Relaxed surfaces of Zr15VO32 (P1)

Miller indices refer to the conventional cell with roughly a = 5.3 Å, b = 10.4 Å, c = 10.8 Å, alpha = 99.6°, beta = 90.1°, gamma = 90.2°. A slab's termination, or an adsorbate's site, needn't be the most stable one. Unless it was free, the lattice is the bulk crystal's, which may come from another functional.

A (1-22) slab with NH3 added as an adsorbate (H3NO96V3Zr45, net moment 3 μB), relaxed in r2SCAN+U with the first 48 atoms held:
148
Lattice="13.6443 0 0 -6.3585 13.0457 0 0 0 23.8144" pbc="T T F"
O 0.066 7.87 6.243
O 3.256 1.308 6.264
O 10.038 1.355 6.303
O 7.324 7.747 6.322
O 7.1 2.133 6.749
O 0.259 2.166 6.696
O 8.59 5.066 6.675
O 3.986 8.638 6.713
O -2.938 8.742 6.7
O 1.833 5.477 6.766
O 5.413 11.936 6.777
O -1.342 11.977 6.765
Zr 1.815 7.678 7.134
Zr 5.013 1.17 7.16
Zr 11.789 1.184 7.164
O -4.493 12.15 7.237
O 4.901 3.258 7.293
O 11.733 3.26 7.321
O -1.318 5.671 7.254
O 5.581 5.668 7.331
V 8.649 7.9 7.32
O 1.769 9.767 7.285
O 2.365 12.165 7.34
Zr 7.02 4.044 7.444
Zr 0.088 4.084 7.416
Zr -3.038 10.618 7.423
Zr 3.781 10.583 7.439
O 8.561 9.758 7.468
Zr -1.362 7.69 7.623
Zr 1.84 1.165 7.657
Zr 3.592 4.767 7.686
Zr 10.334 4.769 7.676
Zr 0.422 11.312 7.694
Zr 7.206 11.31 7.688
Zr 8.67 1.165 7.766
Zr 5.479 7.644 7.806
O 2.105 3.357 8.216
O 5.748 9.843 8.25
O 10.102 6.795 8.286
O -1.052 9.89 8.255
O 6.618 0.208 8.425
O 13.441 0.206 8.365
O 3.492 6.746 8.411
O 8.937 3.343 8.477
O 3.772 0.909 8.724
O 10.592 0.899 8.735
O 0.589 7.447 8.699
O 7.426 7.45 8.751
O -0.08 3.91 9.395
O -3.273 10.432 9.426
O 3.524 10.363 9.426
O 6.708 3.827 9.498
O 10.9 4.718 9.692
O 3.879 4.496 9.804
O 0.688 11.042 9.798
O 7.487 11.051 9.782
O 1.578 1.418 9.947
O -1.602 7.918 9.911
O 8.351 1.431 10.014
O 5.243 7.869 9.976
Zr 1.851 3.583 10.313
Zr -1.334 10.129 10.316
Zr 5.464 10.175 10.327
V 8.418 3.645 10.358
Zr 0 0.083 10.53
O 1.71 5.624 10.529
Zr -3.092 6.592 10.501
O 5.311 12.155 10.496
Zr 6.876 0.064 10.619
O 8.535 5.4 10.567
Zr 3.663 6.549 10.59
O -1.469 12.117 10.627
Zr 3.51 0.623 10.749
O 12.348 1.652 10.699
O 9.106 8.081 10.729
Zr 10.28 0.708 10.764
O 5.483 1.582 10.774
Zr 7.162 7.135 10.766
Zr 0.376 7.159 10.754
O 2.353 8.121 10.826
Zr -1.476 3.663 10.945
Zr -4.644 10.126 10.975
Zr 2.188 10.196 11.038
Zr 5.362 3.565 11.111
O -4.401 12.314 11.323
O 2.429 12.327 11.343
O 10.124 2.804 11.431
O 5.627 5.754 11.441
O -1.159 5.858 11.4
O 6.949 9.213 11.534
O 3.336 2.686 11.593
O 0.167 9.222 11.565
O 7.36 3.261 11.884
O 0.516 3.374 11.911
O -2.688 9.803 11.922
O 4.127 9.886 11.944
O 10.264 6.332 12.544
O 7.038 12.689 12.542
O 3.42 6.114 12.614
O 0.251 12.898 12.715
O 10.81 0.568 12.754
O 3.767 0.402 12.859
O 0.613 6.995 12.948
O 7.419 7.033 12.886
O -1.69 3.876 13.071
O -4.921 10.354 13.063
O 1.877 10.494 13.156
O 5.235 3.626 13.287
Zr 10.5 2.406 13.536
Zr -1.443 6.046 13.624
Zr 0.451 8.973 13.649
Zr 7.215 8.977 13.619
Zr -4.737 12.513 13.619
Zr 3.549 2.35 13.739
Zr 5.35 6.038 13.698
V 1.921 12.505 13.823
O 1.606 1.522 13.897
Zr 0.242 3.136 13.882
Zr 7.343 3.192 13.936
Zr -2.934 9.601 13.896
Zr 3.854 9.753 13.911
O 8.603 1.457 13.98
O 9.186 3.974 13.972
O -1.488 8.086 14.021
O 5.278 8.078 13.962
Zr 9.054 6.128 14.127
O 5.86 10.481 14.136
Zr -1.198 12.543 14.128
Zr 5.776 12.61 14.106
O 2.287 3.906 14.17
Zr 2.193 6.012 14.184
O -0.888 10.469 14.17
O 12.241 1.77 14.547
O 2.245 8.322 14.534
O 3.679 11.78 14.466
O 0.131 5.074 14.62
O 7.053 5.161 14.598
O 9.021 8.29 14.556
O -3.114 11.534 14.572
O 4.75 1.3 15.018
O -2.859 5.919 15.036
O 7.556 12.42 15.028
O 3.961 5.903 15.101
O 0.867 12.412 15.096
H 5.997 2.054 16.102
N 6.902 2.544 16.172
H 7.58 1.875 16.522
H 6.819 3.308 16.831
